Relaxed point defects in Ge3As2P (C2/m)

Each is one defect in a periodic cell, named by the atoms that it adds and removes. Nearby atoms may have rearranged, and its site needn't be the most stable one. Unless it was free, the lattice is the bulk crystal's, which may come from another functional.

One Ge vacancy (As16Ge23P8, charge +2), relaxed in r2SCAN+rVV10:
47
Lattice="-7.9041 5.5934 -0.5742 -2.8507 3.729 9.096 7.9041 9.3224 0.5742" pbc="T T T"
As -5.495 7.53 -0.111
Ge -7.028 5.631 0.216
As 2.353 13 0.407
As 2.422 5.597 0.619
As 2.379 9.309 0.588
Ge 0.803 11.182 0.894
Ge 0.857 3.753 0.987
Ge 0.85 7.446 0.997
P -3.125 5.558 1.963
Ge -4.641 7.397 2.181
Ge -4.771 11.157 2.41
Ge 3.185 13.095 2.715
P -3.358 9.281 2.836
P -3.386 13.039 2.792
Ge 3.081 9.291 2.952
As -0.347 14.923 2.974
As -0.409 7.41 3.135
As -0.351 11.245 3.09
As -0.285 3.644 3.152
P 4.505 11.2 3.299
Ge -6.85 7.337 3.364
Ge 0.849 9.308 4.01
Ge 0.977 13.11 3.953
Ge 0.92 5.553 4.051
Ge -3.675 12.992 5.119
Ge -3.661 9.121 5.19
Ge 4.015 11.136 5.565
P -7.182 7.328 5.69
As -3.552 4.769 5.788
As -2.475 15.001 6.048
As -2.404 11.07 6.144
As -2.457 7.085 6.233
Ge -5.933 9.254 6.17
Ge -5.91 12.995 6.209
P 0.594 9.264 6.345
P 0.523 13.072 6.285
Ge -5.897 5.463 6.359
P 0.581 5.521 6.372
Ge 1.861 11.221 6.797
Ge -3.719 14.958 8.194
Ge -3.667 11.227 8.288
Ge -3.74 7.39 8.376
As -5.236 9.337 8.599
As -5.261 13.087 8.566
As -5.421 5.649 8.793
Ge 4.11 13.229 8.779
As 2.647 11.274 9.109

One Ge vacancy (As16Ge23P8, charge +4), relaxed in r2SCAN+rVV10:
47
Lattice="-7.9041 5.5934 -0.5742 -2.8507 3.729 9.096 7.9041 9.3224 0.5742" pbc="T T T"
As -5.372 7.424 -0.025
Ge -6.942 5.588 0.314
As 2.475 5.573 0.542
As 2.424 9.301 0.559
As 2.451 12.997 0.556
Ge 0.947 3.688 0.906
Ge 0.89 7.42 0.9
Ge 0.866 11.166 0.905
Ge -4.794 11.162 2.327
Ge -4.79 7.394 2.366
P -3.464 9.279 2.818
P -3.429 13.034 2.791
P -3.503 5.498 2.945
Ge 3.053 9.261 2.923
Ge 3.037 12.991 2.934
As -0.365 3.736 3.021
As -0.397 7.429 3.035
As -0.438 11.163 3.034
As -0.395 14.929 3.011
P 4.458 11.16 3.34
Ge -7.056 7.467 3.417
Ge 0.872 5.586 4.005
Ge 0.819 9.303 4.007
Ge 0.795 13.035 4.001
Ge -3.623 9.237 5.125
Ge -3.659 13.004 5.107
As -3.64 5.263 5.282
Ge 4.041 10.954 5.585
P -7.229 7.463 5.729
P -7.218 11.135 5.752
As -2.39 7.269 6.044
As -2.354 11.12 6.054
As -2.381 14.943 6.051
Ge -5.947 5.569 6.217
Ge -5.843 9.303 6.232
Ge -5.882 13.027 6.216
P 0.605 9.272 6.341
P 0.53 13.061 6.337
Ge 1.893 11.206 6.793
Ge -3.591 7.44 8.225
Ge -3.619 11.153 8.198
Ge -3.63 14.866 8.195
As -5.256 5.647 8.574
As -5.167 9.295 8.581
As -5.192 13.019 8.556
Ge 4.096 13.064 8.992
As 2.688 11.135 9.1

One Ge vacancy (As16Ge23P8, charge -2), loosely relaxed in r2SCAN+rVV10:
47
Lattice="-7.9041 5.5934 -0.5742 -2.8507 3.729 9.096 7.9041 9.3224 0.5742" pbc="T T T"
As -5.526 7.557 0.029
Ge -7.042 5.663 0.326
As 2.314 5.627 0.623
As 2.371 9.325 0.59
As 2.431 13.099 0.574
Ge 0.712 3.778 0.92
Ge 0.858 11.24 0.917
Ge 0.768 7.495 0.95
Ge -4.824 7.541 2.37
Ge -4.88 11.23 2.384
P -3.452 5.661 2.834
P -3.475 9.417 2.785
P -3.459 13.082 2.777
Ge 3.055 9.362 2.947
Ge 3.094 13.123 2.94
As -0.449 3.772 3.141
As -0.476 7.521 3.11
As -0.421 11.247 3.06
As -0.385 14.967 3.058
P 4.468 11.222 3.325
Ge -7.031 7.505 3.474
Ge 0.834 9.362 4.022
Ge 0.883 13.089 3.993
Ge 0.812 5.642 4.062
Ge -3.661 13.014 5.119
As -3.363 6.035 5.241
Ge -3.608 9.028 5.155
Ge 4.265 11.211 5.668
P -7.241 7.474 5.808
As -2.415 3.774 6.047
As -2.38 14.898 6.041
As -2.423 11.093 6.065
Ge -5.701 5.702 6.16
Ge -5.863 9.392 6.163
P 0.77 13.151 6.321
P 0.559 5.657 6.395
P 0.596 9.363 6.355
Ge 2.047 11.205 6.725
Ge 2.011 7.482 6.752
Ge -3.537 7.466 7.948
Ge -3.708 11.151 8.201
Ge -3.639 14.916 8.182
As -5.22 13.074 8.533
As -5.195 5.654 8.56
As -5.233 9.281 8.562
Ge 4.238 13.096 8.767
As 2.704 11.2 9.09

One Ge vacancy (As16Ge23P8, charge -4), loosely relaxed in r2SCAN+rVV10:
47
Lattice="-7.9041 5.5934 -0.5742 -2.8507 3.729 9.096 7.9041 9.3224 0.5742" pbc="T T T"
As -5.554 7.392 -0.113
As 2.294 13.156 0.487
As 2.356 5.61 0.563
As 2.388 9.327 0.589
Ge 0.885 3.671 0.846
Ge 0.808 7.477 0.926
Ge 0.897 11.262 0.875
Ge -4.959 7.433 2.218
Ge -4.873 11.195 2.346
P -3.515 5.62 2.724
P -3.528 9.305 2.756
P -3.454 13.051 2.762
Ge 2.961 13.118 2.796
Ge 3.078 9.358 2.934
As -0.444 3.734 2.99
As -0.416 11.201 3.026
As -0.437 7.488 3.087
As -0.622 14.926 3.056
P 4.415 11.25 3.334
Ge -7.168 7.374 3.356
Ge 0.808 5.568 3.999
Ge 0.861 9.354 4.015
Ge 0.764 13.144 3.956
Ge -3.701 5.547 5.076
Ge -3.745 9.312 5.081
Ge -3.676 13.075 5.102
P -7.313 7.435 5.726
Ge 4.281 11.233 5.681
As -2.348 3.739 6.043
As -2.466 7.445 6.022
As -2.351 14.907 6.002
As -2.459 11.158 6.06
Ge -5.889 5.56 6.225
Ge -5.954 9.294 6.176
P 0.639 13.019 6.328
P 0.582 5.605 6.359
P 0.649 9.35 6.354
Ge 2.003 7.461 6.761
Ge 2.094 11.211 6.827
Ge -3.704 7.396 8.195
Ge -3.73 11.168 8.215
Ge -3.644 14.911 8.182
As -5.147 5.485 8.538
As -5.277 9.274 8.531
As -5.254 13.072 8.542
As 2.796 11.24 9.154
Ge 4.739 13.026 9.179

One Ge vacancy (As16Ge23P8, charge +1, atomic moments summing to 0.6 μB), relaxed in r2SCAN+rVV10:
47
Lattice="-7.9041 5.5934 -0.5742 -2.8507 3.729 9.096 7.9041 9.3224 0.5742" pbc="T T T"
As -5.461 7.417 -0.004
Ge -7.054 5.577 0.333
As 2.452 5.573 0.579
As 2.427 9.337 0.603
As 2.414 13.02 0.598
Ge 0.896 3.703 0.914
Ge 0.895 7.446 0.924
Ge 0.836 11.181 0.948
Ge -4.825 7.443 2.362
Ge -4.794 11.156 2.368
P -3.385 9.283 2.741
P -3.456 5.568 2.814
P -3.407 13.042 2.788
As -0.401 3.729 3.034
As -0.398 7.424 3.048
Ge 3.065 9.294 2.984
Ge 3.032 13.046 2.964
As -0.444 11.172 3.083
As -0.436 14.929 3.061
Ge -7.043 7.449 3.416
P 4.452 11.199 3.418
Ge 0.887 5.558 3.999
Ge 0.83 9.292 4.015
Ge 0.81 13.041 4.019
As -3.597 5.294 5.145
Ge -3.61 9.237 5.073
Ge -3.668 13.004 5.113
Ge 4.064 11.054 5.699
P -7.262 7.456 5.751
P -7.268 11.105 5.756
As -2.353 7.279 6.007
Ge -5.871 5.592 6.15
As -2.346 11.12 6.052
As -2.424 14.942 6.114
Ge -5.821 9.276 6.161
Ge -5.894 12.983 6.2
P 0.609 9.261 6.351
P 0.567 13.087 6.362
Ge 1.888 11.198 6.866
Ge -3.588 7.396 8.18
Ge -3.609 11.13 8.195
Ge -3.694 14.863 8.25
As -5.163 5.551 8.492
As -5.156 9.259 8.523
As -5.216 12.97 8.552
Ge 4.245 12.943 8.72
As 2.647 11.148 9.196

One Ge vacancy (As16Ge23P8, charge +3, atomic moments summing to 0.6 μB), relaxed in r2SCAN+rVV10:
47
Lattice="-7.9041 5.5934 -0.5742 -2.8507 3.729 9.096 7.9041 9.3224 0.5742" pbc="T T T"
As -5.392 7.429 0
Ge -6.961 5.593 0.349
As 2.467 5.579 0.557
As 2.42 9.309 0.568
As 2.435 13.007 0.566
Ge 0.935 3.698 0.922
Ge 0.883 7.429 0.911
Ge 0.855 11.17 0.918
Ge -4.794 11.154 2.346
Ge -4.791 7.404 2.389
P -3.417 9.276 2.789
P -3.414 13.031 2.776
P -3.47 5.506 2.917
Ge 3.051 9.26 2.936
Ge 3.037 13.008 2.943
As -0.378 3.726 3.03
As -0.404 7.418 3.041
As -0.445 11.166 3.045
As -0.407 14.932 3.037
P 4.462 11.163 3.332
Ge -7.042 7.462 3.426
Ge 0.88 5.57 4.004
Ge 0.819 9.293 4.001
Ge 0.803 13.03 4.002
Ge -3.617 9.235 5.108
Ge -3.664 12.991 5.095
As -3.626 5.26 5.262
Ge 4.043 10.951 5.574
P -7.254 7.466 5.746
P -7.246 11.124 5.758
As -2.375 7.27 6.041
As -2.396 14.939 6.048
As -2.346 11.119 6.054
Ge -5.926 5.58 6.184
Ge -5.833 9.294 6.201
Ge -5.885 13.008 6.199
P 0.608 9.271 6.339
P 0.538 13.072 6.341
Ge 1.9 11.212 6.78
Ge -3.581 7.443 8.218
Ge -3.615 11.15 8.192
Ge -3.638 14.872 8.198
As -5.192 13.014 8.544
As -5.252 5.654 8.55
As -5.163 9.292 8.559
Ge 4.085 13.064 9.021
As 2.674 11.138 9.098

One Ge vacancy (As16Ge23P8, charge -1, atomic moments summing to 0.6 μB), loosely relaxed in r2SCAN+rVV10:
47
Lattice="-7.9041 5.5934 -0.5742 -2.8507 3.729 9.096 7.9041 9.3224 0.5742" pbc="T T T"
As -5.495 7.545 0.017
Ge -7.026 5.659 0.311
As 2.383 9.332 0.593
As 2.409 13.072 0.553
As 2.392 5.633 0.653
Ge 0.773 3.796 0.874
Ge 0.839 11.224 0.921
Ge 0.812 7.487 0.973
Ge -4.829 7.506 2.377
Ge -4.838 11.18 2.439
P -3.463 5.598 2.747
P -3.435 13.051 2.803
P -3.439 9.328 2.908
Ge 3.066 13.07 2.906
Ge 3.067 9.331 2.951
As -0.4 14.959 3.031
As -0.438 3.775 3.08
As -0.44 7.497 3.118
As -0.425 11.22 3.067
P 4.47 11.198 3.309
Ge -7.051 7.502 3.438
Ge 0.85 9.349 4.034
Ge 0.863 13.078 3.981
Ge 0.833 5.615 4.06
As -3.461 5.865 5.093
Ge -3.664 13.031 5.139
Ge -3.644 9.152 5.316
Ge 4.237 11.212 5.643
P -7.259 7.472 5.777
As -2.399 3.782 5.989
As -2.392 14.929 6.05
Ge -5.751 5.662 6.095
As -2.402 11.148 6.144
Ge -5.927 9.396 6.243
P 0.709 13.129 6.312
P 0.549 5.66 6.392
P 0.602 9.354 6.368
Ge 2.03 11.214 6.735
Ge 2.009 7.481 6.777
Ge -3.548 7.63 7.927
Ge -3.654 14.952 8.191
Ge -3.707 11.201 8.262
As -5.122 5.727 8.457
As -5.258 9.337 8.624
As -5.232 13.113 8.566
Ge 4.274 13.132 8.732
As 2.712 11.259 9.09

One Ge vacancy (As16Ge23P8, charge -3, atomic moments summing to 0.5 μB), relaxed in r2SCAN+rVV10:
47
Lattice="-7.9041 5.5934 -0.5742 -2.8507 3.729 9.096 7.9041 9.3224 0.5742" pbc="T T T"
As -5.531 7.539 0.026
Ge -7.064 5.661 0.34
As 2.316 5.627 0.608
As 2.38 9.341 0.587
As 2.423 13.11 0.591
Ge 0.719 3.769 0.898
Ge 0.768 7.505 0.939
Ge 0.857 11.243 0.92
Ge -4.826 7.539 2.372
Ge -4.883 11.232 2.374
P -3.434 5.682 2.845
P -3.474 9.416 2.776
P -3.466 13.092 2.77
Ge 3.048 9.374 2.954
Ge 3.092 13.147 2.967
As -0.437 3.765 3.126
As -0.495 7.51 3.118
As -0.419 11.244 3.063
As -0.387 14.967 3.092
P 4.459 11.234 3.352
Ge -7.027 7.502 3.501
Ge 0.818 9.349 4.027
Ge 0.873 13.08 4.035
Ge 0.807 5.638 4.06
Ge -3.543 9.014 5.145
Ge -3.652 13.03 5.114
As -3.329 6.166 5.231
Ge 4.259 11.235 5.698
P -7.235 7.472 5.842
As -2.43 3.82 6.036
As -2.423 11.121 6.047
As -2.386 14.912 6.044
Ge -5.708 5.658 6.121
Ge -5.824 9.358 6.138
P 0.591 5.628 6.399
P 0.59 9.338 6.364
P 0.695 13.087 6.365
Ge 2.015 7.468 6.73
Ge 2.02 11.186 6.73
Ge -3.542 7.454 7.925
Ge -3.698 11.152 8.179
Ge -3.641 14.919 8.184
As -5.2 5.636 8.542
As -5.215 9.274 8.535
As -5.217 13.067 8.514
Ge 4.237 13.086 8.755
As 2.704 11.196 9.089

One As vacancy (As15Ge24P8, charge +1), relaxed in r2SCAN+rVV10:
47
Lattice="-7.9041 5.5934 -0.5742 -2.8507 3.729 9.096 7.9041 9.3224 0.5742" pbc="T T T"
As -5.573 7.356 0.03
Ge -7.089 5.487 0.529
As 2.393 13.017 0.529
As 2.382 5.583 0.566
As 2.341 9.327 0.562
Ge 0.837 3.707 0.91
Ge 0.798 7.456 0.914
Ge 0.771 11.194 0.877
Ge -4.712 7.398 2.313
Ge -4.838 11.206 2.341
P -3.331 5.541 2.761
P -3.427 9.339 2.763
P -3.473 13.096 2.762
Ge 3.003 9.352 2.932
Ge 3.156 13.023 2.861
As -0.502 11.344 3.009
As -0.406 3.653 3.054
As -0.468 7.49 3.053
P 4.489 11.139 3.348
Ge -6.898 7.516 3.476
Ge 0.885 13.237 3.831
Ge 0.844 5.606 4.015
Ge 0.778 9.402 4.005
Ge -3.621 5.562 5.114
Ge -3.643 9.318 5.102
Ge -3.726 13.061 5.094
Ge 4.197 11.194 5.679
P -7.264 7.436 5.759
As -2.37 7.437 6.048
As -2.425 11.203 6.049
As -2.46 14.908 6.048
As -2.396 3.674 6.118
Ge -5.876 9.337 6.145
Ge -5.854 5.579 6.158
P 0.572 13.149 6.212
P 0.584 5.58 6.339
P 0.536 9.363 6.335
Ge 1.958 7.481 6.731
Ge 1.947 11.233 6.682
Ge -3.661 7.431 8.182
Ge -3.705 11.176 8.182
Ge -3.75 14.914 8.166
As -5.239 5.592 8.534
As -5.236 9.292 8.523
As -5.287 13.033 8.523
Ge 4.199 13.001 8.857
As 2.568 11.179 9.074

One As vacancy (As15Ge24P8, charge -1), relaxed in r2SCAN+rVV10:
47
Lattice="-7.9041 5.5934 -0.5742 -2.8507 3.729 9.096 7.9041 9.3224 0.5742" pbc="T T T"
As -5.382 7.452 0.009
Ge -7.014 5.638 0.27
As 2.392 13.025 0.537
As 2.465 5.632 0.569
As 2.358 9.349 0.559
Ge 0.933 3.716 0.836
Ge 0.835 7.45 0.92
Ge 0.785 11.216 0.909
Ge -4.837 7.457 2.364
Ge -4.83 11.19 2.377
P -3.467 5.587 2.753
P -3.446 9.314 2.798
P -3.451 13.069 2.786
Ge 3.038 9.341 2.934
Ge 3.024 13.076 2.902
As -0.38 3.748 2.957
As -0.423 14.95 2.971
As -0.415 7.457 3.079
As -0.452 11.195 3.051
P 4.428 11.207 3.319
Ge -7.076 7.457 3.397
Ge 0.853 5.57 4.009
Ge 0.834 9.336 4.022
Ge 0.809 13.077 3.979
Ge -3.907 5.59 5.066
Ge -3.708 9.272 5.135
Ge -3.687 13.049 5.128
P -7.365 7.443 5.689
Ge 4.195 11.233 5.67
As -2.423 3.803 5.972
As -2.426 7.348 5.965
As -2.446 11.136 6.085
As -2.448 14.94 6.064
Ge -5.934 9.226 6.189
P 0.542 13.091 6.282
P 0.622 5.559 6.356
P 0.625 9.343 6.366
Ge -6.023 5.61 6.472
Ge 1.965 11.276 6.744
Ge 2 7.445 6.763
Ge -3.589 4.136 8.117
Ge -3.569 7.013 8.127
Ge -3.708 11.049 8.223
Ge -3.73 15.009 8.197
As -5.197 9.004 8.529
As -5.254 13.034 8.547
As 2.676 11.467 9.09

One As vacancy (As15Ge24P8, charge -3), relaxed in r2SCAN+rVV10:
47
Lattice="-7.9041 5.5934 -0.5742 -2.8507 3.729 9.096 7.9041 9.3224 0.5742" pbc="T T T"
As -5.512 7.433 -0.019
Ge -7.171 5.635 0.589
As 2.404 5.622 0.587
As 2.39 9.35 0.588
As 2.435 13.11 0.579
Ge 0.867 3.724 0.91
Ge 0.827 7.49 0.927
Ge 0.882 11.272 0.929
Ge -5.152 7.362 2.432
Ge -4.87 11.204 2.387
P -3.501 5.644 2.712
P -3.637 9.236 2.773
P -3.421 13.059 2.756
Ge 3.074 9.354 2.941
As -0.41 3.755 3.01
Ge 3.045 13.032 2.979
As -0.432 7.541 3.066
As -0.411 11.358 3.065
Ge -7.568 6.95 3.273
P 4.535 11.167 3.29
Ge 0.803 5.604 3.987
Ge 0.838 9.428 3.99
Ge 0.791 13.421 3.983
Ge -3.708 5.585 5.04
Ge -3.736 9.319 5.097
Ge -3.651 13.061 5.089
Ge 4.293 11.179 5.621
P -7.304 7.41 5.731
As -2.363 3.736 5.956
As -2.442 7.45 6.012
As -2.416 11.158 6.036
As -2.334 14.892 6.016
Ge -5.909 5.574 6.184
Ge -5.942 9.253 6.173
P 0.615 5.588 6.336
P 0.649 9.339 6.333
P 0.661 13.001 6.349
Ge 2.024 7.448 6.728
Ge 2.075 11.191 6.724
Ge -3.644 7.433 8.191
Ge -3.673 11.167 8.193
Ge -3.592 14.912 8.173
As -5.155 5.535 8.509
As -5.231 9.301 8.539
As -5.199 13.078 8.515
Ge 4.401 13.038 8.758
As 2.784 11.203 9.057

One As vacancy (As15Ge24P8, charge -2, atomic moments summing to 0.6 μB), relaxed in r2SCAN+rVV10:
47
Lattice="-7.9041 5.5934 -0.5742 -2.8507 3.729 9.096 7.9041 9.3224 0.5742" pbc="T T T"
As -5.434 7.462 -0.011
Ge -7.022 5.595 0.233
As 2.441 5.627 0.564
As 2.377 9.337 0.561
As 2.448 13.012 0.559
Ge 0.861 3.737 0.799
Ge 0.829 7.457 0.902
Ge 0.82 11.215 0.9
Ge -4.842 7.46 2.341
Ge -4.843 11.195 2.357
P -3.458 5.596 2.765
P -3.453 9.324 2.78
P -3.449 13.063 2.781
Ge 3.043 9.331 2.934
Ge 3.055 13.066 2.918
As -0.387 3.739 2.966
As -0.427 11.2 3.042
As -0.389 14.936 2.978
As -0.427 7.461 3.059
P 4.444 11.184 3.333
Ge -7.063 7.459 3.4
Ge 0.839 5.571 3.993
Ge 0.83 9.326 4.015
Ge 0.84 13.072 3.998
Ge -3.85 5.594 5.097
Ge -3.709 9.287 5.123
Ge -3.689 13.057 5.119
P -7.313 7.427 5.701
Ge 4.21 11.219 5.676
As -2.427 3.768 6.009
As -2.448 7.394 6.026
As -2.441 11.154 6.066
As -2.424 14.928 6.054
Ge -5.934 9.261 6.181
P 0.601 5.573 6.335
P 0.591 13.088 6.304
P 0.61 9.337 6.356
Ge -5.95 5.613 6.505
Ge 1.99 7.446 6.752
Ge 1.983 11.244 6.754
Ge -3.748 7.063 8.153
Ge -3.715 11.102 8.203
Ge -3.703 14.977 8.189
As -5.227 9.161 8.524
As -5.242 13.051 8.536
Ge 4.206 13.395 8.728
As 2.695 11.341 9.098

One P vacancy (As16Ge24P7, charge +1), loosely relaxed in r2SCAN+rVV10:
47
Lattice="-7.9041 5.5934 -0.5742 -2.8507 3.729 9.096 7.9041 9.3224 0.5742" pbc="T T T"
As -5.35 7.395 0.166
Ge -7.04 5.626 0.295
As 2.447 5.603 0.577
As 2.417 9.311 0.573
As 2.449 13.076 0.622
Ge 0.921 3.708 0.895
Ge 0.848 7.453 0.922
Ge 0.879 11.202 0.902
Ge -4.825 11.165 2.365
Ge -4.828 7.405 2.605
P -3.39 9.301 2.804
P -3.411 13.028 2.769
Ge 3.036 9.263 2.925
As -0.416 3.796 2.995
As -0.421 11.17 3.049
Ge 2.885 12.901 3.026
As -0.472 14.974 3.007
As -0.436 7.439 3.057
P 4.412 11.175 3.336
Ge -7.143 7.512 3.469
Ge 0.865 5.599 4.033
Ge 0.823 9.29 4.032
Ge 0.664 13.09 4.084
Ge -3.971 5.706 4.643
Ge -3.661 9.341 5.12
Ge -3.663 13.049 5.104
Ge 4.183 11.178 5.653
As -2.498 3.846 5.753
P -7.382 7.522 5.807
As -2.481 7.346 5.886
As -2.389 14.927 6.03
Ge -5.971 5.631 6.117
As -2.384 11.176 6.083
Ge -5.89 9.325 6.194
P 0.616 5.594 6.374
P 0.584 9.298 6.365
P 0.527 13.056 6.407
Ge 2.025 7.452 6.765
Ge 1.969 11.179 6.753
Ge -3.596 7.406 8.13
Ge -3.654 11.174 8.209
Ge -3.639 14.928 8.177
As -5.184 5.584 8.447
As -5.2 13.063 8.55
As -5.171 9.285 8.55
Ge 4.311 13.09 8.615
As 2.747 11.238 9.082

One P vacancy (As16Ge24P7, charge -1), relaxed in r2SCAN+rVV10:
47
Lattice="-7.9041 5.5934 -0.5742 -2.8507 3.729 9.096 7.9041 9.3224 0.5742" pbc="T T T"
As -5.556 7.522 -0.012
Ge -7.089 5.666 0.39
As 2.374 5.657 0.542
As 2.421 9.4 0.607
Ge 0.799 3.788 0.837
As 2.524 13.201 0.825
Ge 0.833 7.535 0.884
Ge 0.923 11.318 0.981
Ge -4.671 7.29 2.302
P -3.474 9.381 2.649
P -3.452 13.102 2.762
Ge 3.052 5.643 2.894
As -0.459 3.792 2.992
As -0.47 7.493 3.011
Ge 3.031 9.371 2.976
As -0.423 11.239 3.074
As -0.441 14.999 3.109
Ge 3.102 13.199 3.312
Ge -6.956 7.541 3.35
P 4.429 11.24 3.436
Ge 0.832 5.625 3.957
Ge 0.799 9.327 4.018
Ge 0.771 13.094 4.105
Ge -3.843 5.294 4.802
Ge -3.715 9.282 4.959
Ge -3.669 13.021 5.095
As -2.527 7.258 5.721
P -7.288 7.452 5.705
Ge 4.235 11.116 5.755
As -2.42 11.094 5.995
As -2.449 3.684 6.091
Ge -5.92 5.546 6.136
Ge -5.9 9.309 6.107
As -2.377 14.841 6.091
P 0.602 5.587 6.298
P 0.573 9.276 6.353
P 0.533 13.009 6.436
Ge 2.016 7.433 6.739
Ge 1.973 11.143 6.781
Ge -3.64 7.409 8.026
Ge -3.657 11.148 8.147
Ge -3.623 14.906 8.245
As -5.223 5.595 8.485
As -5.21 9.282 8.451
As -5.202 13.024 8.532
Ge 4.215 13.009 8.803
As 2.659 11.141 9.142

One P vacancy (As16Ge24P7, charge -3), relaxed in r2SCAN+rVV10:
47
Lattice="-7.9041 5.5934 -0.5742 -2.8507 3.729 9.096 7.9041 9.3224 0.5742" pbc="T T T"
As -5.58 7.492 0.072
Ge -7.095 5.608 0.362
As 2.317 5.573 0.609
As 2.349 9.316 0.588
As 2.383 13.065 0.609
Ge 0.778 7.464 0.929
Ge 0.822 11.23 0.918
Ge 0.74 3.717 0.958
Ge -4.536 3.984 2.37
Ge -4.636 7.2 2.417
Ge -4.897 11.17 2.392
P -3.502 9.339 2.767
P -3.509 13.042 2.767
Ge 3.016 9.321 2.953
As -0.489 3.714 3.107
As -0.514 7.462 3.055
As -0.395 11.256 3.072
As -0.372 14.915 3.115
P 4.42 11.146 3.306
Ge -6.933 7.478 3.385
Ge 1.063 13.059 3.937
Ge 0.78 5.586 4.016
Ge 0.787 9.319 4.002
Ge -3.599 5.633 4.67
Ge -3.696 9.303 5.097
Ge -3.703 13.059 5.103
Ge 4.248 11.207 5.64
P -7.252 7.411 5.722
As -2.476 3.765 6.039
Ge -5.717 5.594 6.046
As -2.487 7.421 6.08
As -2.444 11.176 6.053
As -2.423 14.902 6.053
Ge -5.928 9.302 6.157
P 0.559 5.587 6.349
P 0.591 9.33 6.344
P 0.697 13.078 6.269
Ge 1.972 7.442 6.74
Ge 2.028 11.189 6.706
Ge -3.728 7.466 8.205
Ge -3.716 11.157 8.187
Ge -3.694 14.898 8.197
As -5.272 5.58 8.474
As -5.314 9.337 8.537
As -5.271 13.037 8.526
Ge 4.222 13.043 8.764
As 2.642 11.177 9.082

One P vacancy (As16Ge24P7, charge -2, atomic moments summing to 0.6 μB), relaxed in r2SCAN+rVV10:
47
Lattice="-7.9041 5.5934 -0.5742 -2.8507 3.729 9.096 7.9041 9.3224 0.5742" pbc="T T T"
As -5.553 7.515 0.056
Ge -7.075 5.638 0.366
As 2.336 5.623 0.589
As 2.382 9.343 0.597
As 2.464 13.122 0.706
Ge 0.769 3.757 0.912
Ge 0.788 7.5 0.919
Ge 0.876 11.264 0.941
Ge -4.661 7.265 2.395
Ge -4.892 11.206 2.37
Ge -4.696 3.886 2.558
P -3.498 9.373 2.729
P -3.49 13.063 2.771
As -0.507 7.481 3.047
Ge 3.017 9.335 2.964
As -0.486 3.754 3.057
As -0.422 11.237 3.059
As -0.403 14.952 3.096
Ge -6.959 7.512 3.375
P 4.429 11.172 3.36
Ge 0.789 5.607 4
Ge 0.788 9.324 4.012
Ge 0.897 13.064 4.019
Ge -3.703 5.478 4.659
Ge -3.703 9.304 5.05
Ge -3.694 13.042 5.106
P -7.271 7.422 5.719
Ge 4.254 11.162 5.689
As -2.492 7.357 5.911
As -2.449 3.734 6.03
As -2.436 11.148 6.045
Ge -5.791 5.57 6.053
Ge -5.918 9.3 6.141
As -2.396 14.87 6.064
P 0.574 5.583 6.339
P 0.583 9.31 6.352
P 0.631 13.045 6.35
Ge 1.987 7.438 6.747
Ge 2.013 11.167 6.735
Ge -3.671 7.436 8.12
Ge -3.703 11.158 8.18
Ge -3.65 14.906 8.212
As -5.232 5.58 8.45
As -5.263 9.299 8.504
As -5.242 13.047 8.534
Ge 4.249 13.033 8.756
As 2.673 11.174 9.101

One interstitial Ge atom (As16Ge25P8, charge +2), loosely relaxed in r2SCAN+rVV10:
49
Lattice="-7.9041 5.5934 -0.5742 -2.8507 3.729 9.096 7.9041 9.3224 0.5742" pbc="T T T"
As -5.385 7.509 -0.064
Ge -6.889 5.6 0.199
As 2.455 12.956 0.51
As 2.381 5.668 0.551
As 2.316 9.306 0.666
Ge 0.897 3.745 0.855
Ge 0.736 7.462 0.94
Ge 0.785 11.195 0.934
Ge 5.536 9.26 2.147
Ge -4.761 7.467 2.298
Ge -4.894 11.165 2.326
P -3.374 5.574 2.675
P -3.413 9.367 2.746
Ge 3.086 13.065 2.859
As -0.406 3.714 2.986
As -0.553 11.266 3.042
As -0.177 14.919 2.97
As -0.572 7.412 3.069
Ge 2.689 9.327 3.078
Ge -6.974 7.529 3.404
P 4.252 11.058 3.425
P 4.209 7.55 3.463
Ge 0.797 5.592 4.009
Ge 0.881 12.969 4.009
Ge 0.512 9.326 4.106
Ge -3.606 5.588 5.011
Ge -3.683 9.343 5.079
Ge -3.74 13.07 5.216
P -7.264 7.419 5.723
Ge 4.228 11.154 5.753
As -2.298 3.696 5.903
As -2.366 7.465 5.966
Ge -5.818 5.58 6.087
As -2.444 11.189 6.088
As -2.371 14.878 6.076
Ge -5.897 9.303 6.151
P 0.566 5.56 6.342
P 0.623 13.082 6.328
P 0.484 9.344 6.446
Ge 1.962 11.182 6.716
Ge 1.91 7.46 6.784
Ge -3.588 7.474 8.124
Ge -3.744 11.175 8.21
Ge -3.67 14.868 8.189
As -5.092 5.581 8.422
As -5.237 9.264 8.511
Ge 4.396 13.039 8.62
As -5.288 13.063 8.559
As 2.771 11.23 9.038

One interstitial Ge atom (As16Ge25P8, charge +4), loosely relaxed in r2SCAN+rVV10:
49
Lattice="-7.9041 5.5934 -0.5742 -2.8507 3.729 9.096 7.9041 9.3224 0.5742" pbc="T T T"
As -5.254 7.454 -0.14
Ge -6.834 5.606 0.138
As 2.484 5.702 0.509
As 2.34 9.339 0.543
As 2.463 12.94 0.495
Ge 1.075 3.736 0.72
Ge 0.797 7.468 0.88
Ge 0.777 11.192 0.904
Ge -1.777 1.888 1.869
Ge -4.648 7.481 2.238
Ge -4.812 11.192 2.289
P -3.376 9.389 2.74
P -3.436 5.558 2.767
P -3.502 13.091 2.799
As -0.191 3.678 2.856
Ge 2.878 9.219 2.901
Ge 2.934 13.164 2.856
As -0.185 15.003 2.861
As -0.504 7.454 3.016
As -0.529 11.179 3.025
Ge -6.85 7.482 3.364
P 4.045 11.179 3.487
Ge 0.828 5.687 3.999
Ge 0.704 9.312 4.047
Ge 0.706 12.976 4.018
Ge -3.626 5.582 5.102
Ge -3.624 9.352 5.066
Ge -3.709 13.062 5.127
P -7.242 7.474 5.664
Ge 4.191 11.172 5.81
As -2.308 3.691 5.929
As -2.325 7.461 5.93
Ge -5.912 5.575 6.083
Ge -5.841 9.316 6.134
As -2.408 11.209 6.056
As -2.402 14.891 6.068
P 0.621 5.56 6.314
P 0.541 9.325 6.385
P 0.542 13.083 6.353
Ge 1.969 7.473 6.76
Ge 1.934 11.197 6.798
Ge -3.501 7.502 8.09
Ge -3.701 11.183 8.179
Ge -3.716 14.892 8.191
As -4.985 5.576 8.407
As -5.182 9.258 8.493
As -5.275 13.041 8.549
Ge 4.395 12.974 8.663
As 2.72 11.24 9.14
